Relaxed structures: Fm-3m KBr(100) on R-3c GaF3(10-14)

3 cells of KBr(100) on 2 of GaF3(10-14), with [011] along [1-210]; the film is strained by +4.3% and +2.3% in the plane and −0.6% along its normal. The learned potential PET-MAD placed the film on the substrate, for up to three pairs of terminations. DFT then relaxed up to 6 Å on each side of the interface, with the rest of the substrate held and the rest of the film rigid, and the same atoms of each slab alone.

The interface (18 Br, 84 F, 28 Ga and 18 K atoms), relaxed in r2SCAN+rVV10:
148
Lattice="4.8291 0 0 0 14.2005 0 0 0 50.4" pbc="T T F"
F 0.884 5.488 7.027
F 0.884 12.588 7.027
F 3.912 1.962 7.061
F 3.912 9.062 7.061
Ga 4.777 1.603 8.515
Ga 0.054 5.149 8.505
Ga 4.777 8.704 8.515
Ga 0.054 12.249 8.505
F 0.667 3.361 8.613
F 4.177 6.912 8.611
F 0.667 10.461 8.613
F 4.177 14.012 8.611
F 1.535 1.047 9.351
F 3.299 4.604 9.352
F 1.535 8.147 9.351
F 3.299 11.704 9.352
F 3.895 1.953 10.134
F 0.94 5.499 10.122
F 3.895 9.053 10.134
F 0.94 12.599 10.122
Ga 2.387 1.333 11.049
Ga 2.441 4.882 11.049
Ga 2.387 8.433 11.049
Ga 2.441 11.982 11.049
F 1.767 3.12 11.072
F 3.059 6.669 11.074
F 1.767 10.22 11.072
F 3.059 13.769 11.074
F 0.863 0.761 11.978
F 3.971 4.313 11.973
F 0.863 7.862 11.978
F 3.971 11.413 11.973
F 3.293 1.643 12.692
F 1.536 5.193 12.692
F 3.293 8.743 12.692
F 1.536 12.293 12.692
Ga 0 1.063 13.634
F 0.657 2.838 13.634
Ga 0 4.613 13.634
F 4.172 6.388 13.634
Ga 0 8.163 13.634
F 0.657 9.938 13.634
Ga 0 11.713 13.634
F 4.172 13.488 13.634
F 1.536 0.483 14.576
F 3.293 4.033 14.576
F 1.536 7.583 14.576
F 3.293 11.133 14.576
F 3.951 1.377 15.281
F 0.879 4.927 15.281
F 3.95 8.477 15.281
F 0.879 12.027 15.281
Ga 2.415 0.797 16.223
F 1.757 2.572 16.223
Ga 2.415 4.347 16.223
F 3.072 6.122 16.223
Ga 2.415 7.897 16.223
F 1.757 9.672 16.223
Ga 2.415 11.447 16.223
F 3.072 13.222 16.223
F 0.879 0.217 17.165
F 3.951 3.767 17.165
F 0.879 7.317 17.165
F 3.95 10.867 17.165
F 3.293 1.111 17.87
F 1.536 4.661 17.87
F 3.293 8.211 17.87
F 1.536 11.762 17.87
Ga 0 0.531 18.812
F 0.657 2.306 18.812
Ga 0 4.081 18.812
F 4.172 5.856 18.812
Ga 0 7.632 18.812
F 0.657 9.407 18.812
Ga 0 11.182 18.812
F 4.172 12.957 18.812
F 3.261 3.506 19.692
F 1.587 7.069 19.674
F 3.298 10.642 19.801
F 1.506 14.194 19.832
F 0.86 4.406 20.446
F 3.917 0.826 20.459
F 4.005 7.962 20.459
F 0.875 11.48 20.461
Ga 2.389 3.808 21.338
F 3.087 5.567 21.334
Ga 2.47 7.361 21.315
F 1.777 9.101 21.398
Ga 2.452 0.268 21.509
F 1.771 2.049 21.451
Ga 2.349 10.916 21.465
F 3.023 12.68 21.509
F 3.975 3.198 22.137
F 0.896 6.705 22.095
F 3.886 10.357 22.35
F 0.914 13.966 22.427
F 1.516 4.147 23.021
F 3.319 7.563 23.019
F 3.465 0.572 23.135
F 1.369 11.128 23.103
Ga 0.14 6.986 23.734
Ga 4.741 3.498 23.778
F 4.183 5.306 23.871
F 0.535 8.789 23.954
F 0.801 1.901 24.087
Ga 4.647 10.551 24.086
Ga 0.162 0.025 24.192
F 4.263 12.405 24.308
F 3.408 3.068 24.845
F 1.449 6.575 24.85
F 3.091 10.02 24.823
F 1.717 13.616 24.849
Br 4.386 0.592 26.588
K 2.706 12.171 26.61
K 2.554 7.722 26.811
Br 0.417 10.166 26.754
K 2.117 2.981 26.948
Br 4.61 5.214 27.125
Br 2.454 12.295 30.027
K 0.002 0.42 30.078
Br 2.439 7.641 30.118
K 0.045 9.953 30.106
Br 2.4 2.735 30.157
K 0.005 5.205 30.199
Br 0.016 0.449 33.368
K 2.431 2.816 33.368
Br 0.016 5.183 33.368
K 2.431 7.55 33.368
Br 0.016 9.916 33.368
K 2.431 12.283 33.368
K 0.016 0.449 36.621
Br 2.431 2.816 36.621
K 0.016 5.183 36.621
Br 2.431 7.55 36.621
K 0.016 9.916 36.621
Br 2.431 12.283 36.621
Br 0.003 0.443 39.873
K 2.444 2.825 39.881
Br 0.003 5.176 39.873
K 2.444 7.559 39.881
Br 0.003 9.91 39.873
K 2.444 12.293 39.881
K 0.017 0.448 43.12
Br 2.432 2.811 43.123
K 0.017 5.181 43.12
Br 2.432 7.544 43.123
K 0.017 9.915 43.12
Br 2.432 12.278 43.123

The strained slab of Fm-3m KBr(100) alone (18 Br and 18 K atoms), relaxed in r2SCAN+rVV10:
36
Lattice="4.8291 0 0 0 14.2005 0 0 0 30.24" pbc="T T F"
Br 4.822 0.37 6.984
K 2.408 2.736 7.004
Br 4.822 5.103 6.984
K 2.408 7.469 7.004
Br 4.822 9.837 6.984
K 2.408 12.203 7.004
K 4.823 0.369 10.24
K 4.823 5.102 10.24
K 4.823 9.836 10.24
Br 2.408 2.736 10.251
Br 2.408 7.47 10.251
Br 2.408 12.203 10.251
Br 4.823 0.369 13.501
K 2.408 2.735 13.501
Br 4.823 5.102 13.501
K 2.408 7.469 13.501
Br 4.823 9.835 13.501
K 2.408 12.202 13.501
K 4.823 0.369 16.754
Br 2.408 2.735 16.754
K 4.823 5.102 16.754
Br 2.408 7.469 16.754
K 4.823 9.835 16.754
Br 2.408 12.202 16.754
Br 4.81 0.362 20.006
K 2.421 2.745 20.013
Br 4.81 5.096 20.006
K 2.421 7.478 20.013
Br 4.81 9.829 20.006
K 2.421 12.212 20.013
K 4.824 0.367 23.253
Br 2.409 2.73 23.256
K 4.824 5.101 23.253
Br 2.409 7.463 23.256
K 4.824 9.834 23.253
Br 2.409 12.197 23.256
